Relaxed structures from a DFT study of these cases:
- a 2-atom Zn cluster on bare α-Al2O3(0001)
- a single Zn adatom on bare α-Al2O3(0001)
- a 3-atom Zn cluster on bare α-Al2O3(0001)
- a 4-atom Zn cluster on bare α-Al2O3(0001)
- a 5-atom Zn cluster on bare α-Al2O3(0001)
- a 6-atom Zn cluster on bare α-Al2O3(0001)

They can include metastable forms and reference structures, such as a clean host or a free molecule. Learned potentials proposed many of the starting structures, and made any amorphous part.

A slab (Al56O84Zn2), relaxed in r2SCAN+rVV10 with the first 35 atoms held:
142
Lattice="12.5758 0 0 -6.2879 10.891 0 0 0 25.3" pbc="T T F"
Al 0.001 0 2
Al 8.085 1.556 2
Al 3.594 3.112 2
Al -0.897 4.668 2
Al 7.187 6.224 2
Al 2.696 7.78 2
Al -1.796 9.336 2
O 11.002 0.59 2.137
O 1.299 1.069 2.137
O 3.871 1.453 2.137
O 6.511 2.146 2.137
O 9.383 2.625 2.137
O -0.621 3.009 2.137
O 2.019 3.702 2.137
O 4.892 4.181 2.137
O 7.464 4.565 2.137
O -2.472 5.258 2.137
O 0.401 5.737 2.137
O 2.972 6.121 2.137
O 5.612 6.814 2.137
O -4.091 7.293 2.137
O -1.519 7.677 2.137
O 1.121 8.369 2.137
O 3.994 8.848 2.137
O 6.565 9.233 2.137
O -3.37 9.925 2.137
O -0.498 10.404 2.137
O 2.074 10.789 2.137
Al 5.39 1.038 3.002
Al 0.899 2.593 3.002
Al 8.984 4.149 3.002
Al 4.492 5.705 3.002
Al 0.001 7.261 3.002
Al -4.49 8.817 3.002
Al 3.594 10.373 3.002
Al 2.696 0.519 3.286
Al 10.784 2.07 3.283
Al 6.282 3.634 3.281
Al 1.801 5.187 3.286
Al -2.691 6.747 3.283
Al 5.388 8.299 3.286
Al 0.898 9.85 3.285
O 4.277 0.06 4.283
O 6.788 0.555 4.28
O 9.59 0.952 4.298
O -0.214 1.619 4.28
O 2.305 2.114 4.282
O 5.107 2.482 4.276
O 7.876 3.165 4.282
O 10.386 3.676 4.287
O 0.617 4.043 4.277
O 3.384 4.73 4.274
O 5.912 5.225 4.29
O 8.689 5.599 4.282
O -1.127 6.271 4.298
O 1.391 6.785 4.277
O 4.208 7.159 4.279
O 6.973 7.853 4.273
O -3.09 8.339 4.278
O -0.294 8.709 4.281
O 2.48 9.404 4.283
O 4.993 9.905 4.282
O -4.778 10.271 4.283
Al 0.003 0.004 5.181
Al 8.062 1.54 5.178
Al 3.599 3.115 5.175
Al -0.871 4.651 5.193
Al 7.183 6.258 5.184
Al 2.692 7.776 5.177
Al -1.8 9.331 5.179
Al 8.981 4.15 5.49
Al 5.381 1.032 5.588
Al 0.913 2.59 5.591
Al 4.49 5.709 5.619
Al -0.005 7.257 5.594
Al -4.493 8.826 5.592
Al 3.602 10.373 5.594
O 4.714 4.059 6.44
O 2.96 6.341 6.444
O 8.375 0.126 6.478
O 11.178 0.489 6.487
O 1.12 0.972 6.48
O 3.89 1.657 6.49
O 6.689 2.031 6.478
O -0.596 3.217 6.471
O 2.202 3.59 6.473
O 7.535 4.72 6.525
O -2.374 5.103 6.541
O 0.198 5.633 6.483
O 5.819 6.696 6.458
O 8.295 7.206 6.47
O -1.519 7.881 6.483
O 1.288 8.261 6.476
O 3.811 8.756 6.476
O 6.571 9.44 6.482
O -3.193 9.816 6.478
O -0.679 10.31 6.485
O 9.193 2.612 6.554
Al 6.245 3.644 7.445
Al 2.699 0.525 7.478
Al 10.819 2.071 7.522
Al 1.834 5.192 7.487
Al -2.714 6.765 7.515
Al 5.379 8.273 7.493
Al 0.901 9.84 7.478
Al 8.084 1.535 7.772
Al 3.602 3.145 7.764
Al -0.862 4.663 7.802
Al 7.157 6.233 7.796
Al 2.716 7.757 7.76
Al -1.799 9.333 7.759
Al -6.282 10.88 7.761
Al 9.027 4.169 8.111
O 6.96 0.451 8.639
O 9.607 1.122 8.626
O -0.371 1.516 8.641
O 2.496 2.011 8.63
O 5.132 2.689 8.634
O 7.711 3.107 8.619
O -2.013 3.555 8.594
O 0.655 4.247 8.641
O 3.233 4.674 8.583
O 6.007 5.112 8.573
O 8.696 5.791 8.589
O -1.289 6.203 8.619
O 1.574 6.673 8.623
O 4.224 7.327 8.597
O -2.921 8.24 8.64
O -0.279 8.924 8.628
O 2.298 9.297 8.615
O 5.172 9.777 8.63
O -4.762 10.478 8.628
O -2.205 10.849 8.631
O 6.783 7.755 8.651
Al 5.376 1.02 8.782
Al 0.922 2.59 8.808
Al 0.006 7.268 8.791
Al -4.496 8.822 8.804
Al 3.599 10.356 8.798
Al 4.473 5.722 9.201
Zn 7.083 3.34 10.545
Zn 5.382 4.898 11.344

A slab (Al56O84Zn2), relaxed in r2SCAN+rVV10 with the first 35 atoms held:
142
Lattice="12.5758 0 0 -6.2879 10.891 0 0 0 25.3" pbc="T T F"
Al 0.001 0 2
Al 8.085 1.556 2
Al 3.594 3.112 2
Al -0.897 4.668 2
Al 7.187 6.224 2
Al 2.696 7.78 2
Al -1.796 9.336 2
O 11.002 0.59 2.137
O 1.299 1.069 2.137
O 3.871 1.453 2.137
O 6.511 2.146 2.137
O 9.383 2.625 2.137
O -0.621 3.009 2.137
O 2.019 3.702 2.137
O 4.892 4.181 2.137
O 7.464 4.565 2.137
O -2.472 5.258 2.137
O 0.401 5.737 2.137
O 2.972 6.121 2.137
O 5.612 6.814 2.137
O -4.091 7.293 2.137
O -1.519 7.677 2.137
O 1.121 8.369 2.137
O 3.994 8.848 2.137
O 6.565 9.233 2.137
O -3.37 9.925 2.137
O -0.498 10.404 2.137
O 2.074 10.789 2.137
Al 5.39 1.038 3.002
Al 0.899 2.593 3.002
Al 8.984 4.149 3.002
Al 4.492 5.705 3.002
Al 0.001 7.261 3.002
Al -4.49 8.817 3.002
Al 3.594 10.373 3.002
Al 2.693 0.519 3.286
Al 10.779 2.071 3.285
Al 6.289 3.631 3.286
Al 1.802 5.182 3.283
Al -2.701 6.746 3.282
Al 5.394 8.299 3.287
Al 0.901 9.858 3.283
O 4.278 0.074 4.273
O 6.791 0.56 4.278
O 9.588 0.93 4.282
O -0.215 1.624 4.284
O 2.298 2.126 4.283
O 5.103 2.492 4.283
O 7.87 3.172 4.284
O 10.381 3.667 4.281
O 0.608 4.063 4.298
O 3.379 4.731 4.28
O 5.898 5.226 4.282
O 8.701 5.594 4.277
O -1.107 6.277 4.282
O 1.403 6.788 4.287
O 4.21 7.154 4.277
O 6.977 7.842 4.275
O -3.07 8.336 4.29
O -0.294 8.711 4.283
O 2.466 9.383 4.298
O 4.984 9.897 4.277
O -4.775 10.271 4.279
Al 8.08 1.552 5.179
Al 3.596 3.115 5.181
Al -0.92 4.652 5.179
Al 7.192 6.227 5.175
Al 2.722 7.764 5.193
Al -1.8 9.37 5.184
Al 6.286 10.888 5.178
Al -0.001 7.262 5.491
Al 5.387 1.046 5.592
Al 0.907 2.593 5.594
Al 8.974 4.144 5.587
Al 4.506 5.702 5.591
Al -4.492 8.82 5.619
Al 3.589 10.369 5.594
O 8.307 7.17 6.44
O 6.554 9.453 6.445
O 8.361 0.103 6.482
O 11.169 0.481 6.476
O 1.117 0.976 6.477
O 3.876 1.662 6.483
O 6.687 2.036 6.477
O 9.202 2.532 6.486
O -0.608 3.237 6.478
O 2.195 3.601 6.487
O 4.712 4.084 6.48
O 7.483 4.768 6.491
O -2.294 5.142 6.48
O 2.997 6.328 6.471
O 5.795 6.701 6.473
O -1.446 7.83 6.528
O 1.221 8.215 6.54
O 3.791 8.745 6.483
O -3.164 9.808 6.458
O -0.688 10.318 6.47
O 0.209 5.721 6.553
Al -2.739 6.757 7.448
Al 2.685 0.494 7.494
Al 10.783 2.06 7.479
Al 6.29 3.637 7.479
Al 1.835 5.183 7.522
Al 5.426 8.305 7.486
Al 0.879 9.877 7.514
Al 8.082 1.554 7.759
Al 3.597 3.101 7.762
Al -0.899 4.646 7.772
Al 7.194 6.257 7.764
Al 2.73 7.774 7.802
Al -1.826 9.346 7.796
Al -6.266 10.868 7.761
Al 0.041 7.282 8.115
O 6.96 0.46 8.639
O 9.603 1.144 8.628
O -0.397 1.517 8.616
O 2.477 1.998 8.631
O 5.118 2.7 8.628
O 7.674 3.069 8.631
O -2.022 3.562 8.639
O 0.624 4.234 8.626
O 3.221 4.628 8.641
O 6.089 5.124 8.629
O 8.724 5.802 8.635
O -1.273 6.217 8.621
O 1.577 6.667 8.593
O 4.247 7.359 8.64
O 6.825 7.786 8.581
O -2.975 8.225 8.574
O -0.287 8.905 8.589
O 2.304 9.315 8.618
O 5.167 9.785 8.624
O -4.758 10.437 8.6
O -2.199 10.869 8.647
Al 5.386 1.044 8.803
Al 0.903 2.577 8.799
Al 8.968 4.131 8.77
Al 4.515 5.702 8.808
Al 3.599 10.379 8.792
Al -4.51 8.831 9.201
Zn -1.893 6.417 10.555
Zn -3.627 7.95 11.337

A slab (Al56O84Zn2), relaxed in r2SCAN+rVV10 with the first 35 atoms held:
142
Lattice="12.5758 0 0 -6.2879 10.891 0 0 0 25.3" pbc="T T F"
Al 0.001 0 2
Al 8.085 1.556 2
Al 3.594 3.112 2
Al -0.897 4.668 2
Al 7.187 6.224 2
Al 2.696 7.78 2
Al -1.796 9.336 2
O 11.002 0.59 2.137
O 1.299 1.069 2.137
O 3.871 1.453 2.137
O 6.511 2.146 2.137
O 9.383 2.625 2.137
O -0.621 3.009 2.137
O 2.019 3.702 2.137
O 4.892 4.181 2.137
O 7.464 4.565 2.137
O -2.472 5.258 2.137
O 0.401 5.737 2.137
O 2.972 6.121 2.137
O 5.612 6.814 2.137
O -4.091 7.293 2.137
O -1.519 7.677 2.137
O 1.121 8.369 2.137
O 3.994 8.848 2.137
O 6.565 9.233 2.137
O -3.37 9.925 2.137
O -0.498 10.404 2.137
O 2.074 10.789 2.137
Al 5.39 1.038 3.002
Al 0.899 2.593 3.002
Al 8.984 4.149 3.002
Al 4.492 5.705 3.002
Al 0.001 7.261 3.002
Al -4.49 8.817 3.002
Al 3.594 10.373 3.002
Al 2.688 0.519 3.282
Al 10.785 2.074 3.287
Al 6.293 3.635 3.281
Al 1.793 5.188 3.285
Al -2.695 6.74 3.286
Al 5.391 8.3 3.287
Al 0.901 9.849 3.284
O 4.282 0.057 4.283
O 6.794 0.571 4.286
O 9.601 0.933 4.279
O -0.209 1.616 4.278
O 2.319 2.11 4.286
O 5.097 2.49 4.278
O 7.856 3.159 4.299
O 10.374 3.672 4.278
O 0.614 4.045 4.277
O 3.383 4.741 4.271
O 5.893 5.226 4.282
O 8.689 5.595 4.281
O -1.114 6.289 4.282
O 1.401 6.792 4.282
O 4.204 7.159 4.285
O 6.969 7.837 4.282
O -3.093 8.333 4.279
O -0.293 8.729 4.298
O 2.48 9.4 4.28
O 4.998 9.897 4.284
O -4.776 10.261 4.274
Al 0.01 0.001 5.184
Al 8.115 1.541 5.19
Al 3.588 3.141 5.161
Al -0.899 4.662 5.177
Al 7.184 6.223 5.178
Al 2.695 7.785 5.18
Al -1.822 9.321 5.193
Al 5.388 1.038 5.49
Al 0.895 2.586 5.623
Al 8.982 4.146 5.591
Al 4.489 5.715 5.59
Al 0.001 7.264 5.592
Al -4.501 8.812 5.591
Al 3.609 10.372 5.593
O -0.635 3.225 6.448
O 2.225 3.595 6.437
O 8.383 0.11 6.471
O 11.182 0.484 6.484
O 1.122 0.947 6.455
O 3.951 1.627 6.53
O 6.6 2.003 6.548
O 9.173 2.526 6.491
O 4.706 4.087 6.476
O 7.463 4.767 6.482
O -2.307 5.146 6.477
O 0.216 5.645 6.472
O 2.982 6.324 6.488
O 5.784 6.698 6.487
O 8.296 7.189 6.48
O -1.508 7.901 6.482
O 1.298 8.264 6.483
O 3.811 8.752 6.478
O 6.575 9.435 6.483
O -3.201 9.798 6.473
O -0.681 10.389 6.536
Al 2.662 0.509 7.514
Al 10.816 2.079 7.499
Al 6.285 3.659 7.479
Al 1.777 5.165 7.484
Al -2.695 6.73 7.479
Al 5.393 8.314 7.479
Al 0.927 9.848 7.516
Al 3.543 3.119 7.733
Al 0.008 0.038 7.776
Al 8.108 1.547 7.801
Al -0.882 4.643 7.759
Al 7.183 6.228 7.762
Al 2.695 7.774 7.759
Al -1.818 9.322 7.802
Al 5.395 1.002 8.114
O 6.955 0.446 8.592
O 9.625 1.139 8.646
O -0.364 1.563 8.619
O 2.419 2.023 8.559
O 5.096 2.665 8.619
O 7.675 3.089 8.63
O -2.022 3.559 8.627
O 0.632 4.209 8.58
O 3.203 4.63 8.64
O 6.05 5.114 8.637
O 8.697 5.803 8.627
O -1.297 6.179 8.616
O 1.58 6.662 8.628
O 4.215 7.381 8.631
O 6.779 7.742 8.633
O -2.933 8.209 8.639
O -0.274 8.897 8.617
O 2.315 9.299 8.638
O 5.179 9.794 8.627
O -4.778 10.466 8.647
O -2.2 10.875 8.591
Al 8.984 4.149 8.782
Al 4.481 5.728 8.782
Al 0.002 7.242 8.788
Al -4.503 8.811 8.796
Al 3.608 10.372 8.812
Al 0.895 2.606 9.202
Zn 4.741 2.927 10.636
Zn 2.329 2.773 11.234

A slab (Al56O84Zn2), relaxed in r2SCAN+rVV10 with the first 35 atoms held:
142
Lattice="12.5758 0 0 -6.2879 10.891 0 0 0 25.3" pbc="T T F"
Al 0.001 0 2
Al 8.085 1.556 2
Al 3.594 3.112 2
Al -0.897 4.668 2
Al 7.187 6.224 2
Al 2.696 7.78 2
Al -1.796 9.336 2
O 11.002 0.59 2.137
O 1.299 1.069 2.137
O 3.871 1.453 2.137
O 6.511 2.146 2.137
O 9.383 2.625 2.137
O -0.621 3.009 2.137
O 2.019 3.702 2.137
O 4.892 4.181 2.137
O 7.464 4.565 2.137
O -2.472 5.258 2.137
O 0.401 5.737 2.137
O 2.972 6.121 2.137
O 5.612 6.814 2.137
O -4.091 7.293 2.137
O -1.519 7.677 2.137
O 1.121 8.369 2.137
O 3.994 8.848 2.137
O 6.565 9.233 2.137
O -3.37 9.925 2.137
O -0.498 10.404 2.137
O 2.074 10.789 2.137
Al 5.39 1.038 3.002
Al 0.899 2.593 3.002
Al 8.984 4.149 3.002
Al 4.492 5.705 3.002
Al 0.001 7.261 3.002
Al -4.49 8.817 3.002
Al 3.594 10.373 3.002
Al 2.692 0.522 3.285
Al 10.783 2.08 3.287
Al 6.293 3.638 3.289
Al 1.795 5.181 3.285
Al -2.701 6.736 3.288
Al 5.397 8.293 3.286
Al 0.9 9.855 3.274
O 4.282 0.067 4.277
O 6.8 0.565 4.289
O 9.596 0.92 4.27
O -0.216 1.605 4.294
O 2.308 2.12 4.294
O 5.097 2.491 4.286
O 7.849 3.161 4.289
O 10.377 3.662 4.272
O 0.602 4.053 4.293
O 3.372 4.744 4.276
O 5.882 5.239 4.273
O 8.69 5.597 4.274
O -1.107 6.288 4.281
O 1.398 6.789 4.274
O 4.203 7.178 4.291
O 6.98 7.841 4.278
O -3.07 8.332 4.293
O -0.293 8.721 4.289
O 2.481 9.385 4.286
O 4.999 9.895 4.288
O -4.764 10.265 4.277
Al 8.107 1.56 5.192
Al 3.59 3.147 5.192
Al -0.93 4.653 5.198
Al 7.187 6.219 5.189
Al 2.692 7.761 5.183
Al -1.805 9.348 5.189
Al -6.258 10.874 5.193
Al 5.382 1.056 5.521
Al -0.008 7.247 5.519
Al 3.611 10.377 5.517
Al 0.89 2.596 5.607
Al 8.964 4.151 5.644
Al 4.506 5.717 5.606
Al -4.479 8.794 5.603
O 9.167 2.497 6.443
O 7.427 4.781 6.447
O -2.284 5.149 6.439
O 8.408 0.074 6.467
O 11.127 0.444 6.534
O 1.113 0.96 6.479
O 3.921 1.637 6.521
O -0.621 3.223 6.478
O 2.199 3.598 6.478
O 4.694 4.097 6.472
O 0.219 5.709 6.527
O 2.987 6.361 6.468
O 5.789 6.724 6.479
O 8.315 7.185 6.48
O 1.264 8.246 6.472
O 6.592 9.44 6.468
O -3.17 9.794 6.47
O -0.677 10.347 6.471
O 6.619 1.972 6.567
O -1.428 7.869 6.564
O 3.793 8.826 6.557
Al 0.907 9.868 7.347
Al 2.691 0.514 7.507
Al 10.749 2.116 7.536
Al 6.311 3.677 7.546
Al 1.787 5.186 7.505
Al -2.739 6.667 7.546
Al 5.442 8.28 7.514
Al 8.117 1.637 7.829
Al 3.587 3.149 7.786
Al -0.976 4.634 7.817
Al 7.218 6.189 7.785
Al 2.707 7.754 7.796
Al -1.823 9.334 7.801
Al -6.259 10.887 7.79
Al 5.394 1.099 8.287
Al -0.038 7.227 8.27
Al 3.649 10.361 8.261
O 6.96 0.423 8.6
O 9.609 1.103 8.602
O -0.39 1.527 8.623
O 2.454 2.018 8.614
O 5.106 2.737 8.62
O 7.713 3.144 8.607
O 10.466 3.557 8.607
O 0.601 4.246 8.614
O 3.181 4.666 8.643
O 6.046 5.146 8.644
O 8.704 5.731 8.605
O -1.321 6.182 8.621
O 1.55 6.687 8.595
O 4.22 7.363 8.645
O 6.813 7.728 8.64
O -2.919 8.221 8.648
O -0.229 8.926 8.605
O 2.283 9.339 8.599
O 5.203 9.76 8.61
O -4.741 10.454 8.639
O -2.164 10.884 8.588
Al 0.886 2.603 8.853
Al 4.485 5.714 8.876
Al -4.485 8.798 8.877
Al 8.967 4.15 9.387
Zn 0.917 9.866 10.139
Zn 1.142 10.371 12.518

A slab (Al56O84Zn2), relaxed in PBEsol with the first 35 atoms held:
142
Lattice="12.5758 0 0 -6.2879 10.891 0 0 0 25.3" pbc="T T F"
Al 0.001 0 2
Al 8.085 1.556 2
Al 3.594 3.112 2
Al -0.897 4.668 2
Al 7.187 6.224 2
Al 2.696 7.78 2
Al -1.796 9.336 2
O 11.002 0.59 2.137
O 1.299 1.069 2.137
O 3.871 1.453 2.137
O 6.511 2.146 2.137
O 9.383 2.625 2.137
O -0.621 3.009 2.137
O 2.019 3.702 2.137
O 4.892 4.181 2.137
O 7.464 4.565 2.137
O -2.472 5.258 2.137
O 0.401 5.737 2.137
O 2.972 6.121 2.137
O 5.612 6.814 2.137
O -4.091 7.293 2.137
O -1.519 7.677 2.137
O 1.121 8.369 2.137
O 3.994 8.848 2.137
O 6.565 9.233 2.137
O -3.37 9.925 2.137
O -0.498 10.404 2.137
O 2.074 10.789 2.137
Al 5.39 1.038 3.002
Al 0.899 2.593 3.002
Al 8.984 4.149 3.002
Al 4.492 5.705 3.002
Al 0.001 7.261 3.002
Al -4.49 8.817 3.002
Al 3.594 10.373 3.002
Al 2.694 0.519 3.298
Al 10.779 2.071 3.296
Al 6.289 3.631 3.297
Al 1.801 5.182 3.294
Al -2.701 6.746 3.293
Al 5.394 8.299 3.298
Al 0.901 9.858 3.294
O 4.278 0.075 4.282
O 6.791 0.558 4.288
O 9.589 0.931 4.291
O -0.216 1.625 4.294
O 2.298 2.123 4.292
O 5.105 2.493 4.292
O 7.869 3.173 4.293
O 10.381 3.665 4.29
O 0.61 4.062 4.306
O 3.378 4.732 4.289
O 5.897 5.224 4.293
O 8.703 5.594 4.286
O -1.11 6.279 4.291
O 1.402 6.785 4.295
O 4.211 7.155 4.287
O 6.975 7.843 4.284
O -3.072 8.334 4.3
O -0.293 8.712 4.291
O 2.465 9.386 4.307
O 4.983 9.895 4.285
O -4.772 10.271 4.288
Al 8.081 1.552 5.191
Al 3.596 3.115 5.193
Al -0.918 4.653 5.192
Al 7.194 6.227 5.187
Al 2.719 7.765 5.207
Al -1.801 9.368 5.197
Al 6.286 10.886 5.189
Al -0.002 7.262 5.506
Al 5.388 1.046 5.604
Al 0.907 2.592 5.606
Al 8.976 4.145 5.599
Al 4.505 5.704 5.603
Al -4.492 8.82 5.635
Al 3.589 10.37 5.606
O 8.364 0.102 6.502
O 11.168 0.481 6.496
O 1.118 0.977 6.498
O 3.878 1.66 6.502
O 6.686 2.037 6.497
O 9.202 2.534 6.505
O -0.607 3.233 6.497
O 2.194 3.599 6.505
O 4.713 4.087 6.499
O 7.485 4.767 6.511
O -2.297 5.141 6.5
O 2.996 6.327 6.491
O 5.793 6.703 6.493
O 8.308 7.168 6.457
O -1.45 7.833 6.545
O 3.792 8.748 6.503
O 6.552 9.453 6.461
O -3.164 9.809 6.476
O -0.686 10.319 6.49
O 0.209 5.718 6.568
O 1.224 8.218 6.553
Al 2.687 0.492 7.518
Al 10.783 2.061 7.504
Al 6.291 3.638 7.504
Al 1.832 5.184 7.546
Al -2.736 6.757 7.479
Al 5.424 8.305 7.51
Al 0.879 9.875 7.539
Al 8.082 1.553 7.784
Al 3.597 3.102 7.786
Al -0.899 4.648 7.798
Al 7.195 6.259 7.787
Al 2.726 7.774 7.827
Al -1.825 9.345 7.821
Al -6.266 10.866 7.785
Al 0.037 7.281 8.147
O -0.406 1.511 8.649
O 1.578 6.663 8.628
O 6.817 7.784 8.615
O -2.972 8.224 8.607
O -0.285 8.91 8.623
O -4.757 10.445 8.634
O 6.968 0.453 8.674
O 9.603 1.155 8.661
O 2.487 1.991 8.664
O 5.118 2.712 8.661
O 7.665 3.065 8.665
O -2.013 3.556 8.673
O 0.626 4.243 8.659
O 3.211 4.625 8.674
O 6.098 5.12 8.661
O 8.724 5.811 8.671
O -1.28 6.215 8.653
O 4.246 7.369 8.674
O 2.294 9.31 8.652
O 5.175 9.778 8.658
O -2.207 10.864 8.682
Al 5.387 1.046 8.785
Al 0.904 2.575 8.781
Al 8.969 4.13 8.754
Al 4.515 5.702 8.792
Al 3.598 10.38 8.774
Al -4.511 8.832 9.232
Zn -1.936 6.379 10.621
Zn -3.658 7.943 11.365

A slab (Al56O84Zn2), relaxed in rev-vdW-DF2 with the first 35 atoms held:
142
Lattice="12.5758 0 0 -6.2879 10.891 0 0 0 25.3" pbc="T T F"
Al 0.001 0 2
Al 8.085 1.556 2
Al 3.594 3.112 2
Al -0.897 4.668 2
Al 7.187 6.224 2
Al 2.696 7.78 2
Al -1.796 9.336 2
O 11.002 0.59 2.137
O 1.299 1.069 2.137
O 3.871 1.453 2.137
O 6.511 2.146 2.137
O 9.383 2.625 2.137
O -0.621 3.009 2.137
O 2.019 3.702 2.137
O 4.892 4.181 2.137
O 7.464 4.565 2.137
O -2.472 5.258 2.137
O 0.401 5.737 2.137
O 2.972 6.121 2.137
O 5.612 6.814 2.137
O -4.091 7.293 2.137
O -1.519 7.677 2.137
O 1.121 8.369 2.137
O 3.994 8.848 2.137
O 6.565 9.233 2.137
O -3.37 9.925 2.137
O -0.498 10.404 2.137
O 2.074 10.789 2.137
Al 5.39 1.038 3.002
Al 0.899 2.593 3.002
Al 8.984 4.149 3.002
Al 4.492 5.705 3.002
Al 0.001 7.261 3.002
Al -4.49 8.817 3.002
Al 3.594 10.373 3.002
Al 2.694 0.519 3.305
Al 10.779 2.071 3.304
Al 6.289 3.631 3.305
Al 1.801 5.182 3.302
Al -2.701 6.745 3.301
Al 5.394 8.299 3.305
Al 0.901 9.858 3.303
O 4.276 0.074 4.292
O 6.792 0.558 4.297
O 9.59 0.93 4.3
O -0.217 1.624 4.302
O 2.298 2.123 4.301
O 5.105 2.494 4.302
O 7.867 3.173 4.302
O 10.381 3.664 4.299
O 0.609 4.063 4.317
O 3.377 4.731 4.298
O 5.897 5.224 4.301
O 8.702 5.596 4.295
O -1.11 6.279 4.301
O 1.403 6.786 4.306
O 4.212 7.156 4.296
O 6.975 7.843 4.294
O -3.071 8.335 4.309
O -0.291 8.712 4.302
O 2.465 9.384 4.317
O 4.986 9.894 4.296
O -4.773 10.271 4.298
Al 8.081 1.552 5.202
Al 3.595 3.116 5.205
Al -0.921 4.654 5.204
Al 7.193 6.227 5.199
Al 2.72 7.763 5.217
Al -1.799 9.367 5.209
Al 6.286 10.888 5.201
Al -0.001 7.262 5.528
Al 5.388 1.047 5.623
Al 0.906 2.594 5.625
Al 8.974 4.144 5.621
Al 4.505 5.702 5.622
Al -4.49 8.819 5.646
Al 3.589 10.369 5.625
O 8.36 0.1 6.519
O 11.171 0.484 6.514
O 1.119 0.975 6.515
O 3.873 1.66 6.52
O 6.687 2.039 6.516
O 9.203 2.527 6.52
O -0.611 3.233 6.516
O 2.194 3.603 6.523
O 4.714 4.083 6.518
O 7.476 4.768 6.524
O -2.296 5.143 6.514
O 2.995 6.327 6.508
O 5.793 6.705 6.511
O 8.31 7.171 6.481
O 3.796 8.744 6.521
O 6.555 9.449 6.486
O -3.167 9.814 6.496
O -0.685 10.319 6.507
O 0.215 5.716 6.586
O -1.454 7.836 6.562
O 1.226 8.222 6.575
Al 2.686 0.498 7.534
Al 10.781 2.063 7.52
Al 6.291 3.637 7.521
Al -2.733 6.75 7.505
Al 5.422 8.303 7.527
Al 1.833 5.183 7.561
Al 0.881 9.878 7.554
Al 8.084 1.556 7.804
Al 3.598 3.101 7.807
Al -0.903 4.649 7.819
Al 7.192 6.251 7.807
Al 2.729 7.775 7.845
Al -1.823 9.348 7.838
Al -6.269 10.871 7.805
Al 0.035 7.278 8.206
O 6.816 7.778 8.649
O -2.968 8.227 8.636
O 6.968 0.459 8.702
O 9.603 1.15 8.691
O -0.402 1.515 8.679
O 2.481 1.996 8.693
O 5.118 2.705 8.69
O 7.672 3.07 8.693
O -2.019 3.557 8.701
O 0.623 4.241 8.689
O 3.214 4.624 8.703
O 6.089 5.12 8.692
O 8.715 5.805 8.698
O -1.283 6.212 8.679
O 1.583 6.664 8.657
O 4.245 7.365 8.704
O -0.285 8.915 8.651
O 2.3 9.312 8.682
O 5.172 9.782 8.687
O -4.759 10.447 8.665
O -2.204 10.867 8.71
Al 5.388 1.044 8.879
Al 0.902 2.579 8.876
Al 8.97 4.134 8.874
Al 4.51 5.701 8.885
Al 3.599 10.38 8.872
Al -4.505 8.828 9.224
Zn -1.849 6.296 10.786
Zn -3.668 7.969 11.446
